Relaxed structures from a DFT study of these cases:
- Al vacancy in Cu3Al (Pmmn)
- Cu vacancy in Cu3Al (Pmmn)
- Al on Cu's site in Cu3Al (Pmmn)
- Cu on Al's site in Cu3Al (Pmmn)
- Al on Cu's site paired with interstitial Cu in Cu3Al (Pmmn)
- interstitial Al in Cu3Al (Pmmn)

They can include metastable forms and reference structures, such as a clean host or a free molecule. Learned potentials proposed many of the starting structures, and made any amorphous part.

A periodic cell (Al33Cu95), relaxed in r2SCAN:
128
Lattice="8.3747 0 8.9542 8.3747 0 -8.9542 8.3747 10.2772 0" pbc="T T T"
Al 14.662 7.717 -7.452
Al 10.541 2.621 -7.422
Cu 8.375 2.548 -5.997
Cu 12.581 2.573 -5.952
Al 12.56 5.139 -5.979
Cu 12.564 7.709 -5.969
Cu 16.75 7.693 -5.958
Al 16.75 10.228 -5.897
Cu 6.28 1.286 -5.203
Cu 10.47 1.286 -5.203
Cu 10.468 3.867 -5.199
Cu 14.659 3.863 -5.21
Cu 10.467 6.421 -5.213
Cu 14.654 6.418 -5.209
Cu 14.648 8.994 -5.205
Cu 18.851 8.994 -5.205
Cu 8.375 1.297 -3.74
Cu 12.56 1.29 -3.741
Cu 8.375 3.848 -3.748
Cu 12.564 3.852 -3.74
Cu 12.559 6.428 -3.744
Cu 16.75 6.415 -3.733
Cu 12.562 8.984 -3.745
Cu 16.75 8.965 -3.718
Cu 6.282 0 -2.986
Cu 10.468 0 -2.986
Al 6.279 2.571 -2.972
Al 10.471 2.571 -2.972
Al 14.655 2.568 -2.98
Cu 10.469 5.14 -2.985
Cu 14.656 5.137 -2.986
Al 10.466 7.709 -2.975
Al 14.651 7.705 -2.974
Al 18.848 7.705 -2.974
Al 4.187 0 -1.504
Al 8.375 0 -1.501
Al 12.563 0 -1.504
Cu 16.75 2.546 -1.514
Cu 4.185 2.571 -1.491
Cu 8.375 2.571 -1.492
Cu 12.565 2.571 -1.49
Al 8.375 5.14 -1.498
Al 12.564 5.142 -1.503
Al 16.75 5.121 -1.49
Cu 8.375 7.698 -1.483
Cu 12.558 7.712 -1.49
Cu 16.75 7.7 -1.485
Cu 20.942 7.712 -1.49
Cu 2.089 1.274 -0.732
Cu 6.278 1.281 -0.734
Cu 10.472 1.281 -0.734
Cu 14.661 1.274 -0.731
Cu 6.283 3.86 -0.735
Cu 10.467 3.861 -0.735
Cu 14.654 3.857 -0.732
Cu 18.846 3.857 -0.733
Cu 6.28 6.419 -0.732
Cu 10.47 6.418 -0.732
Cu 14.654 6.419 -0.738
Cu 18.845 6.419 -0.738
Cu 10.464 9.001 -0.733
Cu 14.652 9 -0.737
Cu 18.847 9 -0.737
Cu 23.035 9.001 -0.733
Cu 4.186 1.293 0.733
Cu 8.375 1.291 0.727
Cu 12.564 1.293 0.733
Al 16.75 1.291 0.693
Cu 16.75 3.833 0.742
Cu 4.205 3.865 0.728
Cu 8.375 3.851 0.733
Cu 12.545 3.865 0.728
Cu 8.375 6.431 0.741
Cu 12.557 6.437 0.734
Cu 16.75 6.427 0.733
Cu 20.942 6.437 0.734
Cu 8.375 9.001 0.737
Cu 12.553 8.994 0.734
Cu 16.75 8.988 0.728
Cu 20.946 8.994 0.734
Cu 2.078 0.023 1.508
Cu 6.275 0.002 1.485
Cu 10.475 0.002 1.485
Cu 14.672 0.023 1.508
Al 6.282 2.571 1.499
Al 10.468 2.571 1.499
Al 14.584 2.621 1.532
Cu 6.285 5.144 1.492
Cu 10.465 5.144 1.492
Cu 14.656 5.154 1.486
Cu 18.843 5.154 1.485
Al 10.463 7.716 1.502
Al 14.654 7.712 1.492
Al 18.845 7.712 1.492
Al 4.185 0.002 2.979
Al 12.565 0.001 2.979
Cu 8.375 2.57 2.976
Cu 12.543 2.573 3.002
Al 8.375 5.135 2.98
Al 12.564 5.139 2.975
Al 16.75 5.132 2.972
Cu 12.561 7.709 2.985
Cu 16.75 7.701 2.973
Al 16.75 10.275 2.958
Cu 6.282 1.278 3.737
Cu 10.468 1.278 3.737
Cu 10.465 3.863 3.744
Cu 10.47 6.418 3.745
Cu 14.657 6.421 3.741
Cu 14.653 8.995 3.734
Cu 18.846 8.995 3.734
Cu 14.656 3.867 3.756
Cu 8.375 1.288 5.18
Cu 12.565 1.291 5.213
Cu 8.375 3.842 5.209
Cu 12.56 3.852 5.215
Cu 12.565 6.428 5.21
Cu 16.75 6.424 5.209
Cu 12.562 8.985 5.21
Cu 16.749 8.968 5.171
Al 10.469 2.568 5.974
Cu 10.468 5.137 5.968
Cu 14.656 5.14 5.97
Al 14.659 7.71 5.979
Cu 14.644 10.276 5.953
Cu 18.856 10.276 5.953
Al 16.75 10.225 7.343
Al 12.561 5.142 7.451

A periodic cell (Al33Cu95), relaxed in r2SCAN:
128
Lattice="8.3747 0 8.9542 8.3747 0 -8.9542 8.3747 10.2772 0" pbc="T T T"
Al 10.533 2.57 -7.503
Al 14.658 7.708 -7.453
Cu 12.562 2.57 -5.971
Al 12.565 5.143 -5.983
Cu 12.563 7.708 -5.969
Cu 16.75 7.673 -5.961
Al 16.75 10.178 -5.968
Al 8.376 2.569 -5.88
Cu 6.287 1.269 -5.228
Cu 10.465 1.269 -5.229
Cu 10.464 3.871 -5.228
Cu 14.653 3.857 -5.207
Cu 10.478 6.431 -5.208
Cu 14.656 6.412 -5.208
Cu 14.647 8.986 -5.208
Cu 18.853 8.986 -5.208
Cu 8.376 1.254 -3.734
Cu 12.558 1.291 -3.748
Cu 12.558 3.848 -3.748
Cu 8.375 3.885 -3.734
Cu 12.565 6.427 -3.744
Cu 16.75 6.412 -3.734
Cu 12.561 8.989 -3.744
Cu 16.75 8.957 -3.733
Al 6.285 2.57 -2.986
Al 10.465 2.57 -2.986
Al 14.654 2.57 -2.972
Cu 10.468 5.142 -2.991
Cu 14.655 5.136 -2.983
Al 10.472 7.712 -2.973
Al 14.653 7.705 -2.973
Al 18.847 7.705 -2.973
Cu 14.657 10.274 -2.991
Cu 18.843 10.274 -2.991
Cu 4.192 2.57 -1.494
Cu 8.375 2.57 -1.512
Cu 12.559 2.57 -1.494
Cu 16.75 2.57 -1.475
Al 12.559 5.141 -1.506
Al 16.75 5.133 -1.49
Al 8.375 5.15 -1.495
Cu 8.376 7.716 -1.484
Cu 12.563 7.708 -1.49
Cu 16.75 7.7 -1.484
Cu 20.937 7.708 -1.49
Al 12.566 10.276 -1.506
Al 16.75 10.267 -1.495
Al 20.934 10.276 -1.506
Cu 2.095 1.273 -0.738
Cu 6.287 1.281 -0.739
Cu 10.464 1.281 -0.739
Cu 14.656 1.273 -0.738
Cu 6.287 3.859 -0.739
Cu 10.464 3.859 -0.739
Cu 14.656 3.867 -0.737
Cu 18.844 3.867 -0.738
Cu 6.28 6.416 -0.734
Cu 10.471 6.416 -0.734
Cu 14.655 6.423 -0.735
Cu 18.846 6.422 -0.735
Cu 10.471 8.994 -0.735
Cu 14.654 9.001 -0.734
Cu 18.846 9.001 -0.734
Cu 23.029 8.994 -0.735
Cu 4.206 1.281 0.724
Cu 8.376 1.293 0.726
Cu 12.545 1.281 0.724
Cu 8.376 3.846 0.726
Cu 4.206 3.859 0.724
Cu 12.545 3.859 0.724
Cu 8.376 6.43 0.736
Cu 12.563 6.431 0.732
Cu 16.75 6.426 0.733
Cu 20.938 6.431 0.732
Cu 8.376 8.99 0.732
Cu 12.563 8.986 0.732
Cu 16.75 8.987 0.735
Cu 20.937 8.986 0.732
Cu 16.75 1.307 0.777
Cu 16.75 3.832 0.776
Cu 6.285 0.001 1.49
Cu 10.465 0.001 1.489
Al 6.283 2.57 1.502
Al 10.468 2.57 1.502
Al 14.593 2.57 1.451
Cu 6.286 5.139 1.49
Cu 10.465 5.139 1.49
Cu 14.654 5.142 1.484
Cu 18.846 5.143 1.485
Al 10.468 7.708 1.501
Al 14.658 7.709 1.501
Al 18.843 7.709 1.501
Cu 10.472 10.274 1.484
Cu 23.029 10.274 1.484
Al 8.376 0.012 2.978
Cu 8.375 2.57 2.985
Cu 12.564 2.57 2.984
Al 8.376 5.128 2.978
Al 12.561 5.143 2.971
Al 16.75 5.238 2.986
Cu 12.563 7.708 2.985
Cu 16.75 7.744 2.994
Al 12.565 10.274 2.971
Al 20.936 10.274 2.971
Cu 6.279 1.283 3.747
Cu 10.472 1.283 3.747
Cu 10.472 3.857 3.747
Cu 14.662 3.87 3.726
Cu 10.47 6.412 3.746
Cu 14.647 6.431 3.746
Cu 14.656 9.005 3.746
Cu 18.845 9.005 3.746
Cu 8.375 1.296 5.214
Cu 12.568 1.292 5.207
Cu 8.375 3.843 5.214
Cu 12.567 3.849 5.207
Cu 12.561 6.427 5.21
Cu 16.75 6.46 5.221
Cu 12.565 8.989 5.21
Cu 16.75 9.005 5.22
Cu 6.281 0.004 5.971
Cu 10.47 0.004 5.97
Al 10.471 2.57 5.982
Cu 10.47 5.136 5.971
Cu 14.657 5.142 5.963
Al 14.653 7.712 5.981
Al 12.566 5.141 7.448
Al 8.376 0.006 7.464

A periodic cell (Al31Cu97), relaxed in r2SCAN:
128
Lattice="8.3747 0 8.9542 8.3747 0 -8.9542 8.3747 10.2772 0" pbc="T T T"
Al 10.47 2.562 -7.453
Al 14.655 7.714 -7.452
Cu 8.376 0 -5.986
Cu 8.375 2.551 -5.975
Cu 12.565 2.567 -5.967
Al 12.562 5.138 -5.98
Cu 12.559 7.709 -5.967
Cu 16.749 7.725 -5.974
Cu 6.289 1.272 -5.217
Cu 10.461 1.272 -5.218
Cu 10.467 3.853 -5.213
Cu 14.657 3.862 -5.209
Cu 10.467 6.414 -5.209
Cu 14.657 6.423 -5.212
Cu 14.664 9.004 -5.217
Cu 18.835 9.004 -5.218
Cu 8.375 1.273 -3.76
Cu 8.375 3.839 -3.751
Cu 16.75 6.438 -3.751
Cu 16.749 9.003 -3.761
Cu 12.563 1.29 -3.746
Cu 12.563 3.849 -3.745
Cu 12.561 6.427 -3.745
Cu 12.561 8.987 -3.746
Cu 6.284 0 -2.997
Cu 10.465 0 -2.998
Al 6.282 2.565 -2.98
Al 10.468 2.565 -2.98
Al 14.657 2.572 -2.975
Cu 10.467 5.134 -2.987
Cu 14.657 5.142 -2.987
Al 10.467 7.705 -2.976
Al 14.656 7.712 -2.98
Al 18.843 7.712 -2.98
Al 4.186 0 -1.505
Al 8.375 -0.001 -1.499
Al 12.564 0 -1.505
Cu 4.187 2.569 -1.491
Cu 8.375 2.564 -1.496
Cu 12.563 2.569 -1.491
Cu 16.749 2.567 -1.484
Al 8.375 5.135 -1.509
Al 12.562 5.138 -1.502
Al 16.749 5.141 -1.509
Cu 8.375 7.709 -1.484
Cu 12.561 7.707 -1.491
Cu 16.749 7.712 -1.496
Cu 20.938 7.707 -1.491
Cu 2.093 1.279 -0.732
Cu 6.282 1.279 -0.738
Cu 10.468 1.279 -0.738
Cu 14.657 1.279 -0.732
Cu 6.283 3.858 -0.734
Cu 10.466 3.858 -0.734
Cu 14.656 3.858 -0.731
Cu 18.843 3.858 -0.731
Cu 6.282 6.418 -0.731
Cu 10.468 6.418 -0.731
Cu 14.658 6.419 -0.734
Cu 18.841 6.419 -0.734
Cu 10.467 8.998 -0.732
Cu 14.656 8.998 -0.738
Cu 18.842 8.998 -0.738
Cu 23.032 8.998 -0.732
Cu 4.19 1.288 0.732
Cu 8.375 1.291 0.732
Cu 12.559 1.288 0.732
Cu 16.75 1.285 0.747
Cu 4.189 3.848 0.733
Cu 8.375 3.848 0.731
Cu 12.56 3.848 0.733
Cu 16.749 3.854 0.725
Cu 8.375 6.422 0.725
Cu 12.564 6.429 0.733
Cu 16.749 6.428 0.731
Cu 20.935 6.429 0.733
Cu 8.375 8.991 0.747
Cu 12.565 8.988 0.732
Cu 16.749 8.986 0.732
Cu 20.934 8.988 0.732
Cu 2.087 0 1.495
Cu 6.286 0 1.487
Cu 10.463 0 1.487
Cu 14.663 0 1.496
Al 6.283 2.57 1.502
Al 10.466 2.571 1.502
Al 14.655 2.562 1.502
Cu 6.282 5.141 1.492
Cu 10.468 5.141 1.492
Cu 14.657 5.135 1.492
Cu 18.842 5.135 1.492
Al 10.47 7.714 1.502
Al 14.658 7.706 1.502
Al 18.841 7.706 1.502
Al 4.194 0 2.973
Al 8.375 0 2.977
Al 12.556 0 2.973
Cu 8.375 2.571 2.987
Cu 12.559 2.567 2.987
Al 8.375 5.146 2.973
Al 12.562 5.138 2.974
Al 16.75 5.13 2.973
Cu 12.565 7.709 2.987
Cu 16.749 7.705 2.987
Cu 6.285 1.28 3.743
Cu 10.465 1.28 3.743
Cu 10.467 3.862 3.745
Cu 14.657 3.853 3.742
Cu 10.467 6.423 3.742
Cu 14.657 6.414 3.745
Cu 14.659 8.996 3.743
Cu 18.84 8.996 3.743
Cu 8.375 1.291 5.214
Cu 12.561 1.29 5.208
Cu 12.561 3.849 5.209
Cu 8.375 3.854 5.207
Cu 12.563 6.428 5.209
Cu 16.749 6.423 5.208
Cu 12.563 8.987 5.208
Cu 16.75 8.985 5.215
Cu 6.282 0 5.966
Cu 10.467 0 5.966
Al 10.467 2.572 5.979
Cu 10.467 5.142 5.967
Cu 14.657 5.134 5.967
Al 14.657 7.705 5.979
Al 8.375 0 7.456
Al 12.562 5.138 7.452

A periodic cell (Al33Cu96), relaxed in r2SCAN:
129
Lattice="8.3747 0 8.9542 8.3747 0 -8.9542 8.3747 10.2772 0" pbc="T T T"
Al 10.565 2.507 -7.585
Al 14.651 7.711 -7.467
Cu 16.71 7.645 -5.97
Cu 12.608 7.75 -5.999
Al 16.68 10.149 -6.009
Al 12.499 5.095 -5.935
Al 8.523 2.643 -5.819
Cu 11.148 2.94 -5.264
Cu 6.315 1.3 -5.241
Cu 14.673 3.853 -5.202
Cu 14.62 6.388 -5.217
Cu 10.546 6.795 -5.218
Cu 18.831 8.813 -5.207
Cu 14.64 8.988 -5.209
Cu 10.311 0.871 -5.149
Cu 9.93 4.675 -4.925
Cu 12.543 1.329 -3.811
Cu 12.546 8.977 -3.766
Cu 16.759 8.978 -3.752
Cu 8.329 1.263 -3.697
Cu 12.61 3.905 -3.657
Cu 12.562 6.439 -3.735
Cu 16.739 6.422 -3.747
Cu 8.216 3.842 -3.589
Al 6.223 2.546 -2.979
Al 10.414 2.593 -2.951
Al 14.672 2.559 -2.967
Cu 14.667 5.149 -2.978
Al 14.653 7.716 -2.988
Al 18.835 7.683 -2.952
Cu 14.642 10.257 -3.013
Al 10.454 7.77 -2.941
Cu 18.846 10.237 -2.93
Cu 10.515 5.242 -2.789
Al 12.561 10.255 -1.551
Al 12.569 0.01 -1.516
Cu 4.177 2.573 -1.498
Cu 8.357 2.563 -1.459
Cu 12.566 2.568 -1.505
Cu 16.76 2.574 -1.469
Al 16.75 5.138 -1.502
Al 8.364 5.182 -1.477
Cu 8.363 7.715 -1.501
Cu 12.555 7.705 -1.496
Cu 16.746 7.716 -1.508
Cu 20.93 7.709 -1.481
Al 16.748 10.259 -1.502
Al 12.593 5.156 -1.441
Cu 6.293 1.248 -0.785
Cu 2.092 1.258 -0.764
Cu 6.282 3.886 -0.785
Cu 14.657 6.444 -0.752
Cu 10.483 1.288 -0.748
Cu 14.667 1.279 -0.733
Cu 10.479 3.858 -0.719
Cu 14.667 3.853 -0.748
Cu 18.842 3.882 -0.717
Cu 6.255 6.428 -0.724
Cu 10.459 6.449 -0.673
Cu 18.843 6.416 -0.716
Cu 10.464 9.001 -0.731
Cu 14.643 9.001 -0.728
Cu 18.844 9.004 -0.727
Cu 23.026 8.999 -0.748
Cu 4.216 1.213 0.628
Cu 8.433 1.267 0.707
Cu 12.568 1.293 0.712
Cu 12.55 3.838 0.728
Cu 4.211 3.852 0.722
Cu 8.428 3.888 0.715
Cu 8.349 6.434 0.739
Cu 12.553 6.447 0.74
Cu 16.749 6.469 0.674
Cu 8.364 8.976 0.712
Cu 12.556 8.973 0.724
Cu 16.733 9 0.725
Cu 20.948 8.994 0.716
Cu 16.761 1.314 0.786
Cu 16.753 3.843 0.773
Cu 20.913 6.409 0.767
Al 6.472 2.582 1.326
Cu 14.571 5.141 1.417
Cu 6.275 0.034 1.507
Cu 10.495 0.023 1.469
Cu 14.65 0.003 1.467
Al 10.484 2.578 1.497
Al 14.64 2.575 1.475
Cu 6.263 5.123 1.496
Cu 10.477 5.136 1.496
Al 10.447 7.682 1.508
Al 14.654 7.71 1.507
Al 18.843 7.758 1.472
Cu 10.45 10.231 1.469
Cu 18.802 5.135 1.564
Cu 4.639 2.382 2.701
Al 16.506 5.366 2.828
Al 8.403 0.041 2.954
Al 12.583 0.027 2.955
Cu 8.391 2.584 2.976
Cu 12.583 2.58 2.975
Al 8.37 5.122 2.969
Al 12.549 5.137 2.975
Cu 12.55 7.692 2.977
Cu 16.741 7.809 2.977
Al 12.53 10.232 2.966
Cu 10.485 1.341 3.735
Cu 10.473 3.859 3.748
Cu 14.651 3.877 3.721
Cu 14.643 9.005 3.745
Cu 18.847 9.161 3.746
Cu 6.382 1.227 3.795
Cu 10.455 6.358 3.755
Cu 14.574 6.462 3.771
Cu 8.407 1.3 5.225
Cu 12.558 1.286 5.186
Cu 8.378 3.847 5.21
Cu 12.556 3.855 5.203
Cu 12.53 6.443 5.222
Cu 16.768 6.436 5.17
Cu 12.551 9 5.207
Cu 16.74 9.013 5.207
Cu 6.269 0.005 5.978
Cu 10.467 0.035 5.974
Al 10.473 2.589 5.989
Cu 10.462 5.13 5.988
Cu 14.605 5.176 5.97
Al 14.655 7.716 5.981
Al 8.369 0.006 7.461
Al 12.545 5.145 7.458

A periodic cell (Al33Cu96), relaxed in r2SCAN:
129
Lattice="8.3747 0 8.9542 8.3747 0 -8.9542 8.3747 10.2772 0" pbc="T T T"
Al 14.657 7.708 -7.458
Al 10.488 2.535 -7.433
Cu 16.78 7.724 -6.112
Al 8.326 0.001 -6.006
Cu 12.568 2.591 -5.953
Cu 8.402 2.534 -5.949
Al 12.582 5.149 -5.937
Cu 12.586 7.709 -5.935
Cu 10.473 1.194 -5.225
Cu 6.273 1.275 -5.213
Cu 10.472 3.829 -5.225
Cu 14.664 3.879 -5.197
Cu 10.473 6.421 -5.218
Cu 14.703 6.43 -5.159
Al 18.894 8.833 -5.21
Cu 14.663 8.995 -5.2
Cu 8.368 1.231 -3.761
Cu 12.567 1.275 -3.753
Cu 16.759 8.85 -3.764
Cu 12.512 9.027 -3.752
Cu 8.379 3.821 -3.731
Cu 12.516 3.817 -3.739
Cu 12.533 6.436 -3.72
Cu 16.287 6.409 -3.204
Cu 10.449 5.113 -3.05
Cu 6.299 0.026 -2.995
Al 10.454 2.497 -3.032
Al 6.279 2.57 -2.978
Al 14.664 2.552 -2.977
Al 10.448 7.731 -3.036
Cu 18.831 10.227 -2.996
Cu 14.471 5.026 -2.927
Al 14.474 7.831 -2.914
Al 18.853 7.739 -2.692
Al 4.199 0.033 -1.538
Cu 8.355 2.52 -1.524
Cu 12.567 2.546 -1.518
Cu 4.184 2.591 -1.509
Cu 16.755 2.583 -1.495
Al 8.338 5.108 -1.531
Al 12.498 5.128 -1.459
Cu 8.358 7.728 -1.516
Cu 20.965 7.696 -1.474
Al 16.756 10.251 -1.51
Al 20.926 10.266 -1.512
Cu 12.487 7.713 -1.445
Al 16.762 5.073 -1.305
Cu 16.734 7.749 -1.292
Cu 10.444 3.767 -0.872
Cu 10.414 6.387 -0.902
Cu 10.452 9.105 -0.876
Cu 6.269 6.415 -0.76
Cu 14.64 6.418 -0.774
Cu 23.016 8.993 -0.76
Cu 2.093 1.307 -0.744
Cu 6.286 1.296 -0.728
Cu 10.461 1.258 -0.746
Cu 14.647 1.268 -0.728
Cu 14.645 3.817 -0.713
Cu 18.869 3.827 -0.663
Cu 6.26 3.86 -0.747
Cu 14.643 9.045 -0.715
Cu 18.875 6.402 -0.616
Cu 18.856 9.033 -0.632
Cu 4.193 1.323 0.703
Cu 8.38 1.287 0.729
Cu 12.555 1.274 0.718
Cu 16.749 1.294 0.722
Cu 8.332 3.797 0.67
Cu 12.566 3.799 0.701
Cu 8.332 6.418 0.659
Cu 8.325 9.042 0.665
Cu 12.57 9.047 0.695
Cu 16.771 3.8 0.805
Cu 4.203 3.862 0.759
Cu 12.56 6.424 0.768
Cu 16.794 6.423 0.824
Cu 20.959 6.427 0.772
Cu 16.771 9.031 0.807
Cu 20.951 8.98 0.752
Al 10.401 7.794 1.084
Cu 10.407 5.02 1.162
Cu 14.733 5.138 1.434
Al 14.729 7.71 1.441
Cu 6.293 0.011 1.496
Cu 10.487 0.033 1.521
Cu 14.637 -0.001 1.482
Al 6.283 2.57 1.516
Al 10.46 2.57 1.485
Al 14.653 2.556 1.521
Cu 6.28 5.146 1.493
Cu 18.863 5.118 1.537
Al 18.866 7.724 1.549
Cu 10.463 10.261 1.498
Cu 11.021 6.446 2.815
Al 4.252 0.091 2.944
Al 12.788 4.987 2.919
Al 8.372 5.127 2.862
Cu 12.787 7.889 2.925
Al 8.397 0.053 2.994
Cu 12.548 2.537 2.98
Cu 8.4 2.619 2.994
Al 16.772 5.125 3.021
Cu 16.763 7.722 3.026
Al 20.944 10.276 2.981
Cu 10.475 1.342 3.737
Cu 10.507 4.033 3.719
Cu 14.683 6.419 3.723
Cu 18.84 9.029 3.735
Cu 6.307 1.319 3.75
Cu 14.728 3.813 3.755
Cu 14.722 9.052 3.75
Cu 9.667 6.442 4.471
Cu 12.415 6.439 5.083
Cu 8.375 1.347 5.201
Cu 12.565 1.307 5.203
Cu 12.571 3.853 5.195
Cu 8.376 3.96 5.216
Cu 16.739 6.43 5.226
Cu 12.57 8.992 5.202
Cu 16.744 9.015 5.22
Cu 10.451 0.059 5.924
Cu 14.618 5.152 5.928
Al 14.622 7.693 5.941
Cu 6.275 0.004 5.964
Al 10.463 2.603 5.952
Cu 10.485 5.076 6.162
Al 8.351 0.044 7.421
Al 12.578 5.154 7.459

A periodic cell (Al33Cu96), relaxed in r2SCAN:
129
Lattice="8.3747 0 8.9542 8.3747 0 -8.9542 8.3747 10.2772 0" pbc="T T T"
Al 10.813 2.618 -7.756
Al 14.644 7.71 -7.456
Cu 8.987 2.465 -6.476
Cu 12.578 2.574 -5.984
Al 12.561 5.131 -5.993
Cu 12.535 7.669 -5.976
Cu 16.738 7.73 -5.964
Al 8.31 0.05 -5.857
Cu 5.986 0.974 -5.167
Cu 10.498 3.86 -5.163
Cu 14.653 3.86 -5.226
Cu 10.433 6.377 -5.217
Cu 14.644 6.389 -5.214
Cu 14.645 8.879 -5.207
Cu 18.818 9.031 -5.204
Cu 10.532 1.257 -5.118
Cu 7.454 2.63 -4.982
Cu 12.561 6.436 -3.755
Cu 12.573 9 -3.772
Cu 12.584 1.297 -3.735
Cu 12.574 3.853 -3.746
Cu 16.723 6.433 -3.74
Cu 16.754 8.952 -3.711
Cu 8.486 1.185 -3.542
Cu 8.512 3.983 -3.51
Al 14.649 2.578 -2.979
Cu 14.643 5.13 -2.987
Al 10.468 7.73 -2.982
Al 14.644 7.691 -2.96
Al 18.852 7.692 -2.975
Cu 14.674 10.251 -2.954
Al 6.215 2.576 -2.926
Al 10.53 2.572 -2.928
Cu 10.529 5.193 -2.943
Cu 18.889 10.233 -2.934
Cu 16.741 2.549 -1.562
Al 12.578 0.009 -1.485
Cu 4.162 2.578 -1.455
Cu 12.581 2.579 -1.466
Al 12.582 5.142 -1.485
Al 16.727 5.136 -1.526
Cu 8.369 7.72 -1.473
Cu 12.553 7.718 -1.509
Cu 16.744 7.687 -1.474
Cu 20.938 7.716 -1.506
Al 12.569 10.258 -1.531
Cu 8.395 2.573 -1.444
Al 8.391 5.202 -1.406
Al 16.764 10.231 -1.422
Cu 2.1 1.239 -0.845
Cu 6.309 1.279 -0.751
Cu 6.314 3.873 -0.752
Cu 18.844 3.906 -0.843
Cu 10.489 1.275 -0.723
Cu 14.654 1.294 -0.721
Cu 10.483 3.875 -0.73
Cu 14.653 3.85 -0.705
Cu 6.267 6.438 -0.719
Cu 14.649 6.418 -0.731
Cu 18.828 6.411 -0.726
Cu 10.478 6.466 -0.728
Cu 10.449 9.02 -0.721
Cu 14.64 8.994 -0.726
Cu 18.856 8.965 -0.729
Cu 23.034 9.017 -0.729
Al 16.751 1.257 0.57
Cu 16.747 3.871 0.64
Cu 4.285 1.224 0.692
Cu 8.382 1.29 0.744
Cu 4.306 3.944 0.688
Cu 20.92 6.446 0.725
Cu 12.546 6.469 0.713
Cu 16.751 8.949 0.743
Cu 12.532 8.997 0.724
Cu 20.936 8.977 0.717
Cu 12.59 1.308 0.765
Cu 8.379 3.856 0.751
Cu 12.57 3.862 0.76
Cu 16.736 6.396 0.758
Cu 8.372 6.478 0.759
Cu 8.365 9.027 0.756
Cu 14.646 0.006 1.502
Cu 2.057 0.103 1.529
Al 6.296 2.576 1.482
Al 10.475 2.577 1.489
Cu 18.819 5.089 1.499
Cu 6.314 5.16 1.486
Cu 10.422 5.162 1.452
Cu 14.624 5.185 1.492
Al 14.639 7.732 1.488
Al 18.834 7.684 1.499
Al 10.452 7.751 1.512
Cu 14.681 10.274 1.474
Cu 18.817 10.269 1.453
Al 14.672 2.631 1.655
Al 12.406 5.244 2.91
Al 20.811 10.197 2.926
Al 4.197 0.015 2.964
Cu 8.37 2.575 2.965
Cu 12.529 2.58 3.03
Al 16.682 5.017 3.02
Al 8.365 5.155 2.979
Cu 16.745 7.675 2.966
Cu 12.535 7.76 2.978
Al 16.744 10.264 2.955
Cu 6.279 1.296 3.719
Cu 10.443 1.276 3.706
Cu 10.435 3.874 3.715
Cu 10.421 6.464 3.745
Cu 14.658 6.564 3.741
Cu 14.646 9.043 3.729
Cu 18.808 8.958 3.729
Cu 14.311 4.224 3.794
Cu 8.354 1.286 5.152
Cu 8.352 3.854 5.186
Cu 12.578 6.418 5.178
Cu 16.753 6.452 5.22
Cu 12.561 8.988 5.201
Cu 16.728 8.958 5.157
Cu 12.473 1.297 5.26
Cu 12.456 3.855 5.272
Cu 6.26 0.018 5.949
Al 10.416 2.57 5.929
Cu 10.432 5.169 5.933
Cu 18.827 10.253 5.912
Cu 14.677 5.177 6.008
Al 14.652 7.736 5.994
Al 16.737 10.216 7.296
Al 12.565 5.176 7.427
